Relaxed structures from a DFT study of H on Se's site in free-standing monolayer 2H-WSe2

They can include metastable forms and reference structures, such as a clean host or a free molecule. Learned potentials proposed many of the starting structures, and made any amorphous part.

A slab (HSe71W36, net moment 1 μB), relaxed in HSE06:
108
Lattice="19.7233 0 0 -9.8616 17.0809 0 0 0 19" pbc="T T F"
Se -0.02 1.91 7.748
Se 16.388 1.893 7.805
Se -1.663 4.787 7.805
Se 3.285 1.91 7.852
Se 6.569 1.905 7.906
Se 9.852 1.902 7.913
Se 13.129 1.9 7.891
Se 1.649 4.713 7.875
Se 4.925 4.746 7.914
Se 8.208 4.75 7.922
Se 11.489 4.751 7.911
Se 14.772 4.756 7.881
Se -3.299 7.607 7.891
Se 0.003 7.592 7.895
Se 3.286 7.581 7.92
Se 6.568 7.594 7.932
Se 9.85 7.598 7.928
Se 13.135 7.602 7.911
Se -4.939 10.445 7.913
Se -1.643 10.44 7.908
Se 1.648 10.436 7.919
Se 4.933 10.437 7.933
Se 8.213 10.443 7.932
Se 11.496 10.444 7.922
Se -6.584 13.287 7.907
Se -3.286 13.282 7.906
Se 0.003 13.283 7.913
Se 3.291 13.282 7.919
Se 6.583 13.292 7.92
Se 9.857 13.289 7.914
Se -8.23 16.129 7.853
Se -4.921 16.126 7.884
Se -1.641 16.132 7.905
Se 1.642 16.13 7.907
Se 4.931 16.128 7.895
Se 8.248 16.144 7.875
W 18.058 2.858 9.391
W 3.271 0.009 9.517
W 16.462 0.03 9.518
W 0.062 0.098 9.484
W 1.592 2.744 9.483
W 14.798 2.847 9.527
W -3.285 5.689 9.527
W -0.013 5.656 9.518
W 6.569 0.002 9.559
W 9.861 0.001 9.57
W 13.154 0.008 9.557
W 4.904 2.838 9.561
W 8.207 2.847 9.576
W 11.502 2.85 9.568
W 3.266 5.665 9.566
W 6.563 5.689 9.586
W 9.853 5.696 9.584
W 13.142 5.697 9.562
W -1.648 8.532 9.557
W 1.638 8.529 9.572
W 4.921 8.533 9.591
W 8.211 8.545 9.594
W 11.499 8.547 9.584
W 14.788 8.541 9.568
W -6.581 11.397 9.577
W -3.289 11.387 9.57
W -0.001 11.383 9.574
W 3.286 11.388 9.585
W 6.576 11.4 9.591
W 9.86 11.4 9.586
W -4.935 14.238 9.559
W -1.646 14.235 9.568
W 1.646 14.237 9.574
W 4.938 14.244 9.572
W -8.224 14.262 9.561
W 8.232 14.266 9.567
H 0.384 1.678 10.494
Se 3.22 1.875 11.195
Se 6.551 1.893 11.226
Se 9.86 1.898 11.232
Se 13.171 1.907 11.213
Se 16.512 1.925 11.154
Se 1.584 4.637 11.171
Se -1.63 4.664 11.154
Se 4.904 4.727 11.234
Se 8.209 4.74 11.244
Se 11.509 4.744 11.233
Se 14.806 4.737 11.197
Se -0.011 7.545 11.205
Se -3.283 7.567 11.213
Se 3.264 7.561 11.238
Se 9.859 7.593 11.249
Se 13.151 7.588 11.233
Se -4.932 10.439 11.232
Se -1.647 10.425 11.228
Se 1.637 10.427 11.238
Se 4.927 10.44 11.248
Se 11.505 10.449 11.245
Se -6.582 13.308 11.226
Se -3.294 13.29 11.227
Se -0.002 13.286 11.232
Se 3.293 13.296 11.238
Se 6.589 13.32 11.238
Se 9.863 13.317 11.235
Se -4.955 16.146 11.204
Se -1.651 16.135 11.226
Se 1.653 16.141 11.228
Se -8.233 16.203 11.195
Se 4.965 16.164 11.204
Se 8.281 16.237 11.172
Se 6.564 7.586 11.252
Se 8.217 10.45 11.252

A slab (HSe71W36, charge -1, net moment 2 μB), relaxed in HSE06:
108
Lattice="19.7233 0 0 -9.8616 17.0809 0 0 0 19" pbc="T T F"
Se 0 1.901 7.728
Se 3.303 1.902 7.858
Se 6.577 1.904 7.929
Se 9.862 1.904 7.946
Se 13.147 1.904 7.929
Se 16.421 1.902 7.858
Se 8.22 4.749 7.948
Se 11.504 4.749 7.948
Se -1.651 4.762 7.858
Se 1.651 4.762 7.859
Se 4.935 4.751 7.924
Se 14.789 4.751 7.924
Se -3.29 7.596 7.929
Se 0 7.605 7.913
Se 3.29 7.596 7.929
Se 6.576 7.596 7.948
Se 13.148 7.596 7.948
Se -4.932 10.441 7.946
Se -1.645 10.445 7.936
Se 1.645 10.445 7.936
Se 4.933 10.441 7.946
Se 8.218 10.441 7.948
Se 11.506 10.441 7.948
Se -6.575 13.286 7.929
Se -3.285 13.286 7.936
Se 0 13.289 7.94
Se 3.285 13.286 7.936
Se 6.576 13.286 7.929
Se 9.862 13.285 7.924
Se -8.21 16.122 7.858
Se -4.922 16.131 7.912
Se -1.64 16.135 7.936
Se 1.64 16.135 7.936
Se 4.923 16.131 7.912
Se 8.21 16.122 7.858
Se 9.862 7.595 7.955
W 3.268 0.015 9.535
W 16.456 0.015 9.535
W 0 0.061 9.454
W -1.593 2.822 9.455
W 1.594 2.822 9.455
W 0 5.675 9.535
W 6.569 0.005 9.586
W 9.862 0.003 9.601
W 13.155 0.005 9.586
W 4.907 2.846 9.569
W 8.211 2.849 9.603
W 11.512 2.849 9.603
W 14.816 2.846 9.569
W -3.271 5.68 9.569
W 3.271 5.68 9.569
W 6.568 5.694 9.601
W 9.862 5.695 9.612
W 13.155 5.694 9.601
W -4.925 8.539 9.603
W -1.641 8.539 9.586
W 1.641 8.539 9.586
W 4.926 8.539 9.603
W 8.216 8.545 9.612
W 11.507 8.545 9.612
W -6.576 11.398 9.603
W -3.286 11.392 9.601
W 0 11.389 9.599
W 3.287 11.392 9.601
W 6.576 11.398 9.603
W 9.862 11.398 9.601
W -4.934 14.243 9.586
W -1.645 14.239 9.599
W 1.646 14.239 9.599
W 4.935 14.243 9.586
W -8.225 14.261 9.569
W 8.225 14.261 9.569
H 0.001 1.906 10.336
Se 3.188 1.906 11.189
Se 6.541 1.901 11.247
Se 13.182 1.901 11.247
Se 16.536 1.906 11.189
Se -1.597 4.66 11.189
Se 1.598 4.66 11.189
Se 4.902 4.732 11.24
Se 14.821 4.732 11.24
Se -3.27 7.567 11.247
Se 0 7.554 11.226
Se 3.27 7.567 11.247
Se -6.59 13.318 11.247
Se 6.591 13.318 11.247
Se 9.862 13.322 11.24
Se -8.271 16.22 11.188
Se -4.966 16.156 11.226
Se 4.967 16.156 11.226
Se 8.272 16.22 11.188
Se 9.862 1.9 11.262
Se 8.209 4.743 11.266
Se 11.515 4.743 11.266
Se 6.565 7.59 11.266
Se 9.862 7.595 11.272
Se 13.158 7.59 11.266
Se -4.929 10.443 11.262
Se -1.642 10.431 11.256
Se 1.642 10.431 11.256
Se 4.93 10.443 11.262
Se 8.219 10.453 11.266
Se 11.505 10.453 11.266
Se -3.296 13.296 11.256
Se 0 13.289 11.259
Se 3.296 13.296 11.256
Se -1.654 16.14 11.256
Se 1.654 16.14 11.256

A slab (HSe71W36, charge +1), relaxed in rev-vdW-DF2:
108
Lattice="19.8263 0 0 -9.9132 17.1701 0 0 0 19" pbc="T T F"
Se -0.001 1.908 7.712
Se 3.296 1.932 7.849
Se 16.53 1.932 7.849
Se -1.67 4.751 7.848
Se 1.668 4.75 7.85
Se -8.286 16.211 7.849
Se 8.285 16.211 7.849
Se 6.606 1.916 7.905
Se 9.913 1.914 7.916
Se 13.22 1.916 7.904
Se 4.96 4.772 7.902
Se 8.262 4.773 7.919
Se 11.563 4.772 7.919
Se 14.865 4.772 7.902
Se -3.311 7.625 7.904
Se -0.001 7.625 7.89
Se 3.309 7.625 7.904
Se 6.612 7.631 7.919
Se 9.913 7.631 7.924
Se 13.213 7.631 7.919
Se -4.962 10.49 7.915
Se -1.655 10.49 7.905
Se 1.655 10.49 7.906
Se 4.961 10.49 7.915
Se 8.262 10.49 7.919
Se 11.563 10.49 7.919
Se 9.913 13.349 7.902
Se -6.618 13.353 7.904
Se -3.309 13.354 7.906
Se 0 13.355 7.907
Se 3.308 13.353 7.905
Se 6.617 13.353 7.904
Se -4.962 16.219 7.89
Se -1.654 16.22 7.906
Se 1.653 16.22 7.906
Se 4.961 16.219 7.89
W 3.259 0.026 9.534
W 16.567 0.026 9.534
W 0 0.089 9.479
W -1.576 2.818 9.479
W 1.575 2.817 9.479
W -0.001 5.671 9.534
W 6.596 0.007 9.58
W 9.913 0.002 9.59
W 13.229 0.007 9.58
W 4.93 2.861 9.576
W 8.253 2.863 9.596
W 11.573 2.863 9.596
W 14.896 2.861 9.576
W -3.291 5.702 9.575
W 3.29 5.701 9.576
W 6.604 5.721 9.597
W 9.913 5.723 9.605
W 13.222 5.721 9.597
W -1.653 8.571 9.579
W 1.652 8.571 9.579
W 4.953 8.578 9.596
W 8.26 8.585 9.605
W 11.565 8.585 9.605
W 14.872 8.578 9.596
W -3.307 11.445 9.59
W 0 11.442 9.586
W 3.306 11.446 9.59
W -6.614 11.453 9.596
W 6.613 11.452 9.596
W 9.912 11.452 9.597
W -8.274 14.331 9.575
W -4.969 14.315 9.579
W -1.657 14.311 9.586
W 1.656 14.311 9.586
W 4.968 14.315 9.579
W 8.273 14.331 9.575
H 0.002 1.906 10.421
Se 3.208 1.913 11.213
Se 16.617 1.913 11.213
Se -1.61 4.685 11.213
Se 1.608 4.684 11.213
Se -0.001 7.58 11.239
Se -5.001 16.241 11.239
Se 5 16.242 11.239
Se -8.314 16.296 11.213
Se 8.313 16.296 11.213
Se 6.581 1.907 11.265
Se 9.913 1.907 11.274
Se 13.245 1.907 11.264
Se 4.937 4.759 11.267
Se 8.254 4.766 11.282
Se 11.571 4.766 11.282
Se 14.888 4.759 11.266
Se -3.291 7.608 11.264
Se 3.289 7.608 11.264
Se 6.602 7.628 11.282
Se 9.913 7.631 11.288
Se 13.223 7.628 11.282
Se -4.956 10.493 11.274
Se -1.65 10.481 11.265
Se 1.65 10.481 11.265
Se 4.955 10.493 11.274
Se 8.261 10.5 11.282
Se 11.565 10.5 11.282
Se -6.623 13.378 11.264
Se -3.314 13.362 11.265
Se 0 13.355 11.265
Se 3.314 13.362 11.265
Se 6.621 13.378 11.264
Se 9.913 13.376 11.266
Se -1.664 16.22 11.265
Se 1.664 16.22 11.265

A slab (HSe71W36, net moment 1 μB), relaxed in rev-vdW-DF2:
108
Lattice="19.8263 0 0 -9.9132 17.1701 0 0 0 19" pbc="T T F"
Se -0.001 1.89 7.725
Se -1.661 4.768 7.837
Se 1.66 4.766 7.839
Se -8.246 16.181 7.793
Se 8.247 16.182 7.794
Se 3.276 1.932 7.858
Se 6.597 1.916 7.902
Se 9.913 1.914 7.916
Se 13.229 1.916 7.902
Se 16.549 1.932 7.858
Se 4.953 4.768 7.899
Se 8.259 4.767 7.917
Se 11.567 4.767 7.917
Se 14.873 4.768 7.899
Se -3.307 7.628 7.893
Se 0 7.647 7.872
Se 3.307 7.627 7.893
Se 6.608 7.624 7.909
Se 9.913 7.622 7.915
Se 13.218 7.624 7.909
Se -4.956 10.487 7.9
Se -1.654 10.499 7.892
Se 1.654 10.499 7.892
Se 4.956 10.487 7.9
Se 8.259 10.48 7.899
Se 11.567 10.48 7.899
Se -6.604 13.34 7.878
Se 6.605 13.341 7.879
Se 9.913 13.335 7.869
Se -3.304 13.357 7.892
Se 0 13.362 7.898
Se 3.304 13.357 7.893
Se -4.957 16.222 7.878
Se -1.652 16.224 7.901
Se 1.653 16.224 7.901
Se 4.958 16.222 7.878
W -9.911 17.165 9.403
W 3.258 0.007 9.518
W 16.569 0.008 9.519
W -1.531 2.873 9.487
W 1.529 2.869 9.489
W 0 5.708 9.524
W -8.265 14.318 9.536
W 8.266 14.318 9.536
W 6.595 0.005 9.574
W 9.913 0.002 9.587
W 13.232 0.005 9.574
W 4.92 2.859 9.569
W 8.248 2.859 9.594
W 11.578 2.859 9.594
W 14.906 2.86 9.569
W -3.282 5.709 9.567
W 3.282 5.709 9.568
W 6.598 5.718 9.591
W 9.913 5.718 9.599
W 13.228 5.719 9.591
W -4.952 8.579 9.583
W -1.651 8.583 9.566
W 1.651 8.583 9.566
W 4.951 8.579 9.583
W 8.258 8.581 9.591
W 11.568 8.581 9.591
W -6.611 11.448 9.576
W -3.305 11.45 9.576
W 0 11.449 9.574
W 3.306 11.45 9.576
W 6.611 11.448 9.576
W 9.913 11.443 9.571
W -4.967 14.313 9.562
W -1.656 14.313 9.577
W 1.657 14.313 9.578
W 4.967 14.313 9.562
H -0.004 2.317 10.493
Se 3.177 1.913 11.192
Se 16.649 1.914 11.192
Se -1.599 4.724 11.222
Se 1.598 4.723 11.222
Se 0 7.607 11.23
Se -6.627 13.376 11.24
Se 6.628 13.376 11.24
Se 9.913 13.373 11.227
Se -5.006 16.236 11.226
Se 5.006 16.236 11.226
Se -8.326 16.278 11.181
Se 8.328 16.279 11.181
Se 6.57 1.905 11.26
Se 9.913 1.907 11.27
Se 13.257 1.905 11.26
Se 4.927 4.757 11.258
Se 8.251 4.765 11.275
Se 11.576 4.765 11.275
Se 14.899 4.757 11.258
Se -3.288 7.617 11.252
Se 3.288 7.617 11.253
Se 6.599 7.628 11.27
Se 9.913 7.631 11.275
Se 13.227 7.628 11.27
Se -4.956 10.496 11.258
Se -1.651 10.49 11.252
Se 1.651 10.49 11.252
Se 4.956 10.496 11.259
Se 8.262 10.5 11.261
Se 11.565 10.5 11.261
Se -3.318 13.364 11.252
Se 0 13.358 11.256
Se 3.318 13.364 11.252
Se -1.666 16.22 11.26
Se 1.666 16.22 11.26

A slab (HSe71W36, charge -1), relaxed in rev-vdW-DF2:
108
Lattice="19.8263 0 0 -9.9132 17.1701 0 0 0 19" pbc="T T F"
Se -0.024 1.92 7.699
Se 3.324 1.911 7.844
Se 16.477 1.908 7.816
Se -1.675 4.812 7.814
Se -8.251 16.194 7.84
Se 6.609 1.912 7.916
Se 9.908 1.911 7.926
Se 13.203 1.911 7.905
Se 1.649 4.708 7.9
Se 4.947 4.767 7.925
Se 8.251 4.773 7.937
Se 11.55 4.775 7.927
Se 14.847 4.783 7.889
Se -3.314 7.643 7.904
Se 0.007 7.629 7.896
Se 3.301 7.62 7.921
Se 6.601 7.631 7.948
Se 9.902 7.637 7.945
Se 13.205 7.642 7.927
Se -4.961 10.496 7.925
Se -1.646 10.49 7.916
Se 1.66 10.488 7.928
Se 4.961 10.49 7.944
Se 8.257 10.498 7.948
Se 11.558 10.498 7.936
Se -3.292 13.343 7.912
Se 0.011 13.349 7.921
Se -6.612 13.351 7.914
Se 3.313 13.351 7.929
Se 6.617 13.362 7.921
Se 9.911 13.361 7.923
Se -4.923 16.197 7.877
Se -1.636 16.212 7.913
Se 1.658 16.214 7.917
Se 4.964 16.213 7.897
Se 8.312 16.247 7.897
W -1.653 2.869 9.422
W 0.161 0.141 9.489
W 16.535 0.05 9.539
W 1.602 2.649 9.494
W -0.04 5.691 9.538
W -6.596 17.161 9.527
W 13.231 0.002 9.586
W 4.928 2.843 9.586
W 8.252 2.858 9.608
W 11.566 2.862 9.601
W 14.881 2.867 9.557
W 3.282 5.702 9.585
W 6.594 5.713 9.618
W 9.905 5.723 9.618
W 13.212 5.726 9.596
W 16.523 5.712 9.557
W -4.957 8.585 9.601
W -1.648 8.574 9.585
W 1.649 8.569 9.598
W 4.94 8.576 9.622
W 8.253 8.589 9.628
W 11.561 8.592 9.618
W -3.299 11.442 9.599
W 0.003 11.441 9.602
W 3.306 11.446 9.614
W -6.61 11.455 9.607
W 6.608 11.465 9.621
W 9.915 11.463 9.617
W -8.258 14.34 9.584
W -4.949 14.307 9.582
W -1.645 14.305 9.595
W 1.659 14.31 9.603
W 4.97 14.32 9.599
W 8.27 14.337 9.583
W -3.3 17.164 9.582
W 0.007 17.168 9.6
H -0.324 2.114 10.428
Se 16.605 1.941 11.203
Se 1.586 4.607 11.174
Se -1.64 4.687 11.206
Se -4.966 16.221 11.245
Se 8.372 16.353 11.173
Se 3.229 1.848 11.253
Se 6.582 1.896 11.271
Se 9.915 1.904 11.282
Se 13.248 1.913 11.261
Se 4.916 4.744 11.276
Se 8.249 4.76 11.296
Se 11.571 4.766 11.286
Se 14.885 4.761 11.25
Se -3.294 7.603 11.261
Se -0.007 7.576 11.253
Se 3.275 7.594 11.289
Se 6.594 7.623 11.301
Se 9.91 7.632 11.301
Se 13.223 7.628 11.285
Se -4.952 10.493 11.282
Se -1.649 10.475 11.276
Se 1.648 10.478 11.284
Se 4.954 10.494 11.297
Se 8.261 10.509 11.301
Se 11.567 10.507 11.296
Se -6.612 13.383 11.27
Se -3.303 13.355 11.272
Se 0.004 13.353 11.28
Se 3.316 13.366 11.285
Se 6.628 13.398 11.288
Se 9.915 13.4 11.275
Se -1.652 16.215 11.273
Se 1.67 16.223 11.277
Se -8.247 16.307 11.252
Se 5.003 16.251 11.252
